Relaxed structures: P6322 BaAl2O4(0001) on Fd-3m Si(100)

3 cells of BaAl2O4(0001) on 5 of Si(100), with [11-20] along [001]; the film is strained by +4.8% and +0.8% in the plane and −1.2% along its normal. The learned potential PET-MAD placed the film on the substrate, for up to three pairs of terminations. DFT then relaxed up to 6 Å on each side of the interface, with the rest of the substrate held and the rest of the film rigid, and the same atoms of each slab alone.

The interface (30 Al, 15 Ba, 10 H, 60 O and 85 Si atoms), relaxed in r2SCAN+rVV10:
200
Lattice="3.8403 3.8403 0 -11.5209 7.6806 0 0 0 57.6" pbc="T T F"
H -1.918 1.659 6.591
H -5.758 5.5 6.591
H -1.917 5.5 6.591
H -9.598 9.34 6.591
H -5.758 9.34 6.591
H -1.926 3.691 7.741
H 1.915 3.691 7.741
H -9.606 7.531 7.741
H -5.766 7.531 7.741
H -1.926 7.531 7.741
Si -1.92 2.223 7.965
Si 1.92 2.223 7.965
Si -5.761 6.063 7.965
Si -1.92 6.063 7.965
Si -5.761 9.904 7.965
Si -0.001 1.895 9.256
Si -7.682 5.736 9.256
Si -3.842 5.736 9.256
Si -0.001 5.736 9.256
Si -7.682 9.576 9.256
Si -3.84 3.818 10.613
Si 0 3.818 10.613
Si -7.68 7.658 10.613
Si -3.84 7.658 10.613
Si -7.68 11.498 10.613
Si -5.761 3.842 11.969
Si -1.921 3.842 11.969
Si 1.92 3.842 11.969
Si -9.601 7.683 11.969
Si -5.761 7.683 11.969
Si -1.92 1.92 13.323
Si 1.92 1.92 13.323
Si -5.76 5.76 13.323
Si -1.92 5.76 13.323
Si -5.76 9.601 13.323
Si 0 1.92 14.681
Si -7.681 5.76 14.681
Si -3.84 5.76 14.681
Si 0 5.76 14.681
Si -7.681 9.601 14.681
Si 0 0 16.039
Si -3.84 3.84 16.039
Si 0 3.84 16.039
Si -7.681 7.681 16.039
Si -3.84 7.681 16.039
Si -5.76 3.84 17.396
Si -1.92 3.84 17.396
Si 1.92 3.84 17.396
Si -9.601 7.681 17.396
Si -5.76 7.681 17.396
Si -1.92 1.92 18.754
Si 1.92 1.92 18.754
Si -5.76 5.76 18.754
Si -1.92 5.76 18.754
Si -5.76 9.601 18.754
Si 0 1.92 20.112
Si -7.681 5.76 20.112
Si -3.84 5.76 20.112
Si 0 5.76 20.112
Si -7.681 9.601 20.112
Si 0 0 21.47
Si -3.84 3.84 21.47
Si 0 3.84 21.47
Si -7.681 7.681 21.47
Si -3.84 7.681 21.47
Si -5.76 3.84 22.827
Si -1.92 3.84 22.827
Si 1.92 3.84 22.827
Si -9.601 7.681 22.827
Si -5.76 7.681 22.827
Si -1.92 1.92 24.185
Si 1.92 1.92 24.185
Si -5.76 5.76 24.185
Si -1.92 5.76 24.185
Si -5.76 9.601 24.185
Si -3.846 5.68 25.531
Si -0.01 5.771 25.478
Si 0.009 1.928 25.609
Si -7.662 5.798 25.567
Si -7.689 9.603 25.551
Si -3.823 7.637 26.821
Si -3.97 3.755 26.932
Si -0.033 3.948 26.886
Si -7.745 7.732 26.977
Si -7.636 11.477 26.968
Si -1.988 3.778 28.211
Si 1.914 3.989 28.249
Si -5.729 7.846 28.161
Si -2.094 7.363 28.417
Si -5.138 5.645 28.474
Si -9.612 7.665 28.5
Si 1.175 2.152 29.531
Si -3.128 5.435 29.494
Si -1.32 2.033 29.619
Si -5.927 9.436 29.862
O -3.194 4.911 31.096
Ba -0.427 5.175 31.106
O -4.691 9.259 31.075
O 1.519 2.48 31.183
Ba -6.015 6.394 31.392
Ba -11.373 7.644 31.526
Al -3.59 4.448 32.766
Al -4.99 9.383 32.833
Al 1.369 2.833 32.928
O -5.011 3.38 32.945
O 1.191 4.579 33.18
O -9.123 7.235 33.236
O -6.309 8.321 33.286
O -2.137 3.707 33.412
O -3.963 6.031 33.438
O 0.092 1.829 33.526
O -7.284 5.064 33.53
O -8.584 10.1 33.589
Al -1.629 2.071 33.794
Al -2.762 7.289 33.762
Al -7.982 8.46 33.804
O -1.686 1.917 35.522
Ba -5.796 6.279 35.547
O -2.531 7.122 35.498
O -7.901 8.264 35.522
Ba -0.664 5.004 35.572
Ba -10.9 7.566 35.559
Al -1.519 1.991 37.245
Al -2.799 7.111 37.245
Al -7.92 8.392 37.245
O -3.132 2.523 37.708
O -0.229 3.117 37.7
O 2.585 4.145 37.705
O -5.349 4.397 37.7
O -2.536 5.425 37.705
O -7.656 6.705 37.705
O -4.412 7.643 37.708
O -9.532 8.923 37.708
O -6.629 9.517 37.7
Al 1.457 2.857 38.163
Al -3.664 4.138 38.163
Al -4.944 9.258 38.163
O 1.438 2.886 39.895
O -3.682 4.166 39.895
Ba -0.683 5.006 39.893
Ba -5.803 6.286 39.893
Ba -10.923 7.566 39.893
O -4.962 9.286 39.895
Al 1.463 2.865 41.627
Al -3.658 4.145 41.627
Al -4.938 9.266 41.627
O 0.175 1.738 42.082
O -2.043 3.612 42.084
O 1.2 4.55 42.092
O -7.164 4.892 42.084
O -3.92 5.83 42.092
O -1.106 6.858 42.082
O -9.041 7.11 42.092
O -6.226 8.138 42.082
O -8.444 10.013 42.084
Al -1.512 1.999 42.544
Al -2.792 7.119 42.544
Al -7.912 8.399 42.544
O -1.499 1.976 44.275
Ba -0.649 4.973 44.275
Ba -5.769 6.253 44.275
O -2.779 7.097 44.275
Ba -10.889 7.533 44.275
O -7.899 8.377 44.275
Al -1.519 1.991 46.007
Al -2.799 7.111 46.007
Al -7.92 8.392 46.007
O -3.132 2.523 46.47
O -0.229 3.117 46.462
O 2.585 4.145 46.467
O -5.349 4.397 46.462
O -2.536 5.425 46.467
O -7.656 6.705 46.467
O -4.412 7.643 46.47
O -9.532 8.923 46.47
O -6.629 9.517 46.462
Al 1.457 2.857 46.925
Al -3.664 4.138 46.925
Al -4.944 9.258 46.925
O 1.429 2.896 48.655
O -3.691 4.176 48.655
Ba -0.676 5.002 48.687
Ba -5.797 6.282 48.687
Ba -10.917 7.562 48.687
O -4.971 9.297 48.655
Al 1.47 2.869 50.395
Al -3.65 4.149 50.395
Al -4.93 9.27 50.395
O 0.174 1.771 50.81
O -2.06 3.57 50.795
O 1.27 4.55 50.822
O -7.18 4.85 50.795
O -3.851 5.83 50.822
O -1.106 6.891 50.81
O -8.971 7.11 50.822
O -6.226 8.171 50.81
O -8.46 9.97 50.795
Al -1.489 1.995 51.006
Al -2.769 7.116 51.006
Al -7.89 8.396 51.006

The strained slab of P6322 BaAl2O4(0001) alone (30 Al, 15 Ba and 60 O atoms), relaxed in r2SCAN+rVV10:
105
Lattice="3.8403 3.8403 0 -11.5209 7.6806 0 0 0 33.6" pbc="T T F"
O 0.951 2.732 6.845
O -5.395 9.185 6.848
O -3.646 4.446 6.863
Ba -0.723 4.687 7.055
Ba -10.774 7.408 7.115
Ba -5.525 6.229 7.155
Al 1.423 2.682 8.514
Al -3.615 4.025 8.547
Al -4.948 9.117 8.521
O -3.305 8.48 8.762
O -8.431 9.776 8.783
O -1.997 3.385 8.924
O -1.043 6.69 9.038
O 0.261 1.52 9.246
O 1.283 4.341 9.155
O -8.928 6.924 9.172
O -6.129 7.966 9.246
O -3.842 5.623 9.334
Al -2.727 7.001 9.529
Al -7.855 8.287 9.537
Al -1.46 1.831 9.553
O -1.552 2.007 11.275
Ba -0.57 4.903 11.272
Ba -5.697 6.183 11.323
O -2.715 7.234 11.258
Ba -10.804 7.479 11.321
O -7.957 8.481 11.265
Al -1.503 1.998 13.002
Al -2.784 7.119 13.002
Al -7.904 8.399 13.002
O -3.116 2.53 13.465
O -0.213 3.124 13.457
O 2.601 4.153 13.462
O -5.333 4.404 13.457
O -2.52 5.433 13.462
O -7.64 6.713 13.462
O -4.396 7.651 13.465
O -9.516 8.931 13.465
O -6.614 9.525 13.457
Al 1.473 2.865 13.92
Al -3.648 4.145 13.92
Al -4.928 9.265 13.92
O 1.454 2.893 15.652
O -3.667 4.173 15.652
Ba -0.667 5.013 15.651
Ba -5.787 6.293 15.651
Ba -10.908 7.574 15.651
O -4.947 9.294 15.652
Al 1.479 2.873 17.384
Al -3.642 4.153 17.384
Al -4.922 9.273 17.384
O 0.19 1.745 17.839
O -2.028 3.62 17.841
O 1.216 4.557 17.85
O -7.148 4.9 17.841
O -3.905 5.838 17.85
O -1.09 6.866 17.839
O -9.025 7.118 17.85
O -6.21 8.146 17.839
O -8.428 10.02 17.841
Al -1.496 2.006 18.301
Al -2.776 7.127 18.301
Al -7.896 8.407 18.301
O -1.483 1.984 20.033
Ba -0.633 4.98 20.033
Ba -5.753 6.26 20.033
O -2.763 7.104 20.033
Ba -10.874 7.54 20.033
O -7.883 8.384 20.033
Al -1.503 1.998 21.765
Al -2.784 7.119 21.765
Al -7.904 8.399 21.765
O -3.116 2.53 22.227
O -0.213 3.124 22.219
O 2.601 4.153 22.224
O -5.333 4.404 22.219
O -2.52 5.433 22.224
O -7.64 6.713 22.224
O -4.396 7.651 22.227
O -9.516 8.931 22.227
O -6.614 9.525 22.219
Al 1.473 2.865 22.682
Al -3.648 4.145 22.682
Al -4.928 9.265 22.682
O 1.445 2.904 24.412
O -3.675 4.184 24.412
Ba -0.66 5.01 24.444
Ba -5.781 6.29 24.444
Ba -10.901 7.57 24.444
O -4.956 9.304 24.412
Al 1.486 2.877 26.152
Al -3.634 4.157 26.152
Al -4.914 9.277 26.152
O 0.19 1.778 26.567
O -2.044 3.577 26.553
O 1.286 4.558 26.579
O -7.164 4.857 26.553
O -3.835 5.838 26.579
O -1.09 6.899 26.567
O -8.955 7.118 26.579
O -6.21 8.179 26.567
O -8.444 9.978 26.553
Al -1.473 2.003 26.763
Al -2.753 7.123 26.763
Al -7.874 8.403 26.763

The interface (30 Al, 15 Ba, 10 H, 60 O and 85 Si atoms), relaxed in r2SCAN+rVV10:
200
Lattice="3.8403 3.8403 0 -11.5209 7.6806 0 0 0 60.48" pbc="T T F"
H -1.918 1.659 7.746
H -5.758 5.5 7.746
H -1.917 5.5 7.746
H -9.598 9.34 7.746
H -5.758 9.34 7.746
H -1.926 3.691 8.896
H 1.915 3.691 8.896
H -9.606 7.531 8.896
H -5.766 7.531 8.896
H -1.926 7.531 8.896
Si -1.92 2.223 9.12
Si 1.92 2.223 9.12
Si -5.761 6.063 9.12
Si -1.92 6.063 9.12
Si -5.761 9.904 9.12
Si -0.001 1.895 10.411
Si -7.682 5.736 10.411
Si -3.842 5.736 10.411
Si -0.001 5.736 10.411
Si -7.682 9.576 10.411
Si -3.84 3.818 11.768
Si 0 3.818 11.768
Si -7.68 7.658 11.768
Si -3.84 7.658 11.768
Si -7.68 11.498 11.768
Si -5.761 3.842 13.124
Si -1.921 3.842 13.124
Si 1.92 3.842 13.124
Si -9.601 7.683 13.124
Si -5.761 7.683 13.124
Si -1.92 1.92 14.478
Si 1.92 1.92 14.478
Si -5.76 5.76 14.478
Si -1.92 5.76 14.478
Si -5.76 9.601 14.478
Si 0 1.92 15.836
Si -7.681 5.76 15.836
Si -3.84 5.76 15.836
Si 0 5.76 15.836
Si -7.681 9.601 15.836
Si 0 0 17.194
Si -3.84 3.84 17.194
Si 0 3.84 17.194
Si -7.681 7.681 17.194
Si -3.84 7.681 17.194
Si -5.76 3.84 18.551
Si -1.92 3.84 18.551
Si 1.92 3.84 18.551
Si -9.601 7.681 18.551
Si -5.76 7.681 18.551
Si -1.92 1.92 19.909
Si 1.92 1.92 19.909
Si -5.76 5.76 19.909
Si -1.92 5.76 19.909
Si -5.76 9.601 19.909
Si 0 1.92 21.267
Si -7.681 5.76 21.267
Si -3.84 5.76 21.267
Si 0 5.76 21.267
Si -7.681 9.601 21.267
Si 0 0 22.625
Si -3.84 3.84 22.625
Si 0 3.84 22.625
Si -7.681 7.681 22.625
Si -3.84 7.681 22.625
Si -5.76 3.84 23.982
Si -1.92 3.84 23.982
Si 1.92 3.84 23.982
Si -9.601 7.681 23.982
Si -5.76 7.681 23.982
Si -1.92 1.92 25.34
Si 1.92 1.92 25.34
Si -5.76 5.76 25.34
Si -1.92 5.76 25.34
Si -5.76 9.601 25.34
Si -3.841 5.79 26.6
Si 0.002 1.885 26.68
Si 0.013 5.774 26.738
Si -7.672 9.616 26.719
Si -7.704 5.759 26.764
Si 0.02 3.774 28.029
Si -3.791 3.971 27.988
Si -0.009 0.006 28.108
Si -3.868 7.585 28.053
Si -7.714 7.729 28.126
Si -1.87 7.625 29.297
Si 1.901 3.833 29.446
Si -1.89 3.908 29.366
Si -5.781 7.563 29.504
Si -9.653 7.773 29.547
Si -5.148 9.578 30.533
Si -2.442 1.984 30.612
Si -6.58 5.555 30.638
Si -1.116 5.797 30.596
Si -9.327 9.689 30.987
O -5.546 9.463 32.23
O 1.089 2.456 32.339
O -6.63 4.943 32.285
Al -2.082 7.035 32.462
Al -0.885 2.395 32.553
Al -7.313 9.014 32.556
O -1.44 3.895 33.219
O -3.406 6.163 33.154
O -7.288 7.41 33.174
Al -7.92 5.829 33.291
O -4.504 3.458 33.394
Al -3.087 4.458 33.541
O -1.106 1.064 33.638
Al 2.211 3.258 33.626
O -7.825 10.041 33.832
O -4.37 9.309 34.981
O 1.44 3.019 35.149
Ba -0.275 5.296 35.243
Ba -5.118 6.516 35.204
O -3.073 4.593 35.256
Ba -10.403 7.999 35.263
Al -8.304 5.672 36.805
Al 1.886 3.129 36.864
Al -3.184 4.405 36.938
O -0.793 0.575 37.344
O 0.235 3.389 37.35
O -4.885 4.669 37.35
O -2.074 5.696 37.344
O -7.194 6.976 37.344
O -6.165 9.79 37.35
O -2.668 2.793 37.352
O -3.948 7.913 37.352
O -9.068 9.194 37.352
Al -1.053 2.261 37.807
Al -2.333 7.382 37.807
Al -7.453 8.662 37.807
O -1.024 2.242 39.539
Ba -0.185 5.242 39.538
Ba -5.305 6.522 39.538
O -2.304 7.363 39.539
Ba -10.425 7.802 39.538
O -7.425 8.643 39.539
Al -1.045 2.267 41.271
Al -2.325 7.387 41.271
Al -7.445 8.668 41.271
O 0.64 2.004 41.737
O -4.481 3.284 41.737
O -1.578 3.881 41.728
O 1.668 4.819 41.727
O -6.698 5.161 41.728
O -3.453 6.099 41.727
O -8.573 7.379 41.727
O -5.761 8.405 41.737
O -7.978 10.282 41.728
Al 1.929 3.133 42.188
Al -3.191 4.413 42.188
Al -8.312 5.693 42.188
O 1.907 3.146 43.92
O -3.214 4.426 43.92
Ba -0.217 5.276 43.92
O -8.334 5.706 43.92
Ba -5.338 6.556 43.92
Ba -10.458 7.836 43.92
Al 1.921 3.125 45.652
Al -3.199 4.405 45.652
Al -8.32 5.686 45.652
O -0.793 0.575 46.106
O -2.668 2.793 46.114
O 0.235 3.389 46.112
O -4.885 4.669 46.112
O -2.074 5.696 46.106
O -7.194 6.976 46.106
O -3.948 7.913 46.114
O -9.068 9.194 46.114
O -6.165 9.79 46.112
Al -1.053 2.261 46.569
Al -2.333 7.382 46.569
Al -7.453 8.662 46.569
O -1.05 2.336 48.305
Ba -0.128 5.161 48.273
Ba -5.248 6.441 48.273
O -2.33 7.456 48.305
Ba -10.369 7.722 48.273
O -7.45 8.736 48.305
Al -0.999 2.115 50.03
Al -2.279 7.235 50.03
Al -7.4 8.515 50.03
O 1.751 4.592 50.337
O -3.37 5.872 50.337
O -8.49 7.152 50.337
O 0.711 1.8 50.396
O -4.41 3.08 50.396
O -5.69 8.201 50.396
O -1.559 3.62 50.759
O -6.68 4.9 50.759
O -7.96 10.02 50.759
Al 1.917 2.962 51.054
Al -3.203 4.242 51.054
Al -4.484 9.362 51.054
Ba -0.091 5.059 52.484
Ba -5.211 6.339 52.484
Ba -10.332 7.62 52.484
O 1.583 3.17 52.74
O -3.538 4.45 52.74
O -4.818 9.571 52.74

The strained slab of P6322 BaAl2O4(0001) alone (30 Al, 15 Ba and 60 O atoms), relaxed in r2SCAN+rVV10:
105
Lattice="3.8403 3.8403 0 -11.5209 7.6806 0 0 0 33.6" pbc="T T F"
O 0.764 2.094 6.882
Al -0.906 2.321 6.863
O -4.359 3.369 6.891
Al -2.19 7.437 6.864
O -5.64 8.487 6.894
Al -7.31 8.717 6.866
O -1.481 3.885 7.134
O 1.87 4.874 7.106
O -6.603 5.163 7.133
O -3.257 6.152 7.1
O -8.379 7.431 7.096
O -7.881 10.283 7.14
Al 2.018 3.167 7.448
Al -3.104 4.447 7.448
Al -8.225 5.726 7.447
O 1.827 3.112 9.179
O -3.288 4.395 9.179
Ba -0.131 5.309 9.169
O -8.404 5.679 9.179
Ba -5.253 6.587 9.169
Ba -10.37 7.871 9.169
Al 1.918 3.127 10.91
Al -3.201 4.407 10.91
Al -8.322 5.687 10.91
O -0.795 0.576 11.367
O -2.669 2.794 11.374
O 0.234 3.39 11.372
O -4.886 4.67 11.372
O -2.075 5.696 11.367
O -7.195 6.977 11.367
O -3.949 7.914 11.374
O -9.069 9.194 11.374
O -6.167 9.79 11.372
Al -1.054 2.262 11.829
Al -2.334 7.382 11.829
Al -7.454 8.662 11.829
O -1.025 2.243 13.561
Ba -0.186 5.243 13.56
Ba -5.306 6.523 13.56
O -2.305 7.364 13.561
Ba -10.426 7.803 13.56
O -7.426 8.644 13.561
Al -1.046 2.268 15.293
Al -2.326 7.388 15.293
Al -7.446 8.668 15.293
O 1.667 4.82 15.749
O -3.454 6.1 15.749
O -8.574 7.38 15.749
O 0.639 2.005 15.759
O -4.482 3.285 15.759
O -1.579 3.882 15.75
O -6.699 5.162 15.75
O -5.762 8.405 15.759
O -7.98 10.282 15.75
Al 1.928 3.134 16.21
Al -3.193 4.414 16.21
Al -8.313 5.694 16.21
O 1.905 3.147 17.942
O -3.215 4.427 17.942
Ba -0.218 5.277 17.942
O -8.335 5.707 17.942
Ba -5.339 6.557 17.942
Ba -10.459 7.837 17.942
Al 1.92 3.126 19.674
Al -3.2 4.406 19.674
Al -8.321 5.686 19.674
O -0.795 0.576 20.128
O -2.669 2.794 20.136
O 0.234 3.39 20.134
O -4.886 4.67 20.134
O -2.075 5.696 20.128
O -7.195 6.977 20.128
O -3.949 7.914 20.136
O -9.069 9.194 20.136
O -6.167 9.79 20.134
Al -1.054 2.262 20.591
Al -2.334 7.382 20.591
Al -7.454 8.662 20.591
O -1.051 2.337 22.327
Ba -0.129 5.162 22.295
Ba -5.25 6.442 22.295
O -2.331 7.457 22.327
Ba -10.37 7.722 22.295
O -7.451 8.737 22.327
Al -1 2.115 24.052
Al -2.28 7.236 24.052
Al -7.401 8.516 24.052
O 0.71 1.801 24.418
O -4.411 3.081 24.418
O 1.75 4.593 24.359
O -3.371 5.873 24.359
O -8.491 7.153 24.359
O -5.691 8.201 24.418
O -1.56 3.62 24.781
O -6.681 4.901 24.781
O -7.961 10.021 24.781
Al 1.916 2.962 25.076
Al -3.204 4.242 25.076
Al -4.485 9.363 25.076
Ba -0.092 5.06 26.506
Ba -5.213 6.34 26.506
Ba -10.333 7.62 26.506
O 1.582 3.171 26.762
O -3.539 4.451 26.762
O -4.819 9.572 26.762
